Relaxed crystal structures

LaYSc2O6 (Pmc21), relaxed in r2SCAN:
{"group": "Pmc2_1", "cell": {"a": 8.013, "b": 5.541, "c": 5.761}, "sites": [["Y", "2a", 0, 0.7335, 0.06], ["La", "2b", 0.5, 0.7629, 0.9499], ["Sc", "4c", 0.2415, 0.2465, 0.0002], ["O", "2a", 0, 0.8802, 0.4417], ["O", "2b", 0.5, 0.6561, 0.5296], ["O", "4c", 0.1803, 0.4471, 0.3015], ["O", "4c", 0.2981, 0.0579, 0.6937]]}

Y5ScO9 (Cm), relaxed in r2SCAN:
{"group": "Cm", "cell": {"a": 13.844, "b": 3.446, "c": 8.536, "beta": 101.15}, "sites": [["Y", "2a", 0.6353, 0, 0.4875], ["Y", "2a", 0.3654, 0, 0.5129], ["Y", "2a", 0.693, 0, 0.1395], ["Y", "2a", 0.3186, 0, 0.8725], ["Sc", "2a", 0.9731, 0, 0.1884], ["Y", "2a", 0.0378, 0, 0.8158], ["O", "2a", 0.1229, 0, 0.2799], ["O", "2a", 0.8756, 0, 0.7234], ["O", "2a", 0.8371, 0, 0.0467], ["O", "2a", 0.182, 0, 0.9731], ["O", "2a", 0.788, 0, 0.385], ["O", "2a", 0.2073, 0, 0.6289], ["O", "2a", 0.4665, 0, 0.3259], ["O", "2a", 0.5279, 0, 0.6523], ["O", "2a", 0.5065, 0, 0.002]]}

Y2O3 (R-3c), relaxed in r2SCAN:
{"group": "R-3c", "cell": {"a": 5.784, "c": 15.079}, "sites": [["Y", "12c", 0, 0, 0.3583], ["O", "18e", 0.2927, 0, 0.25]]}
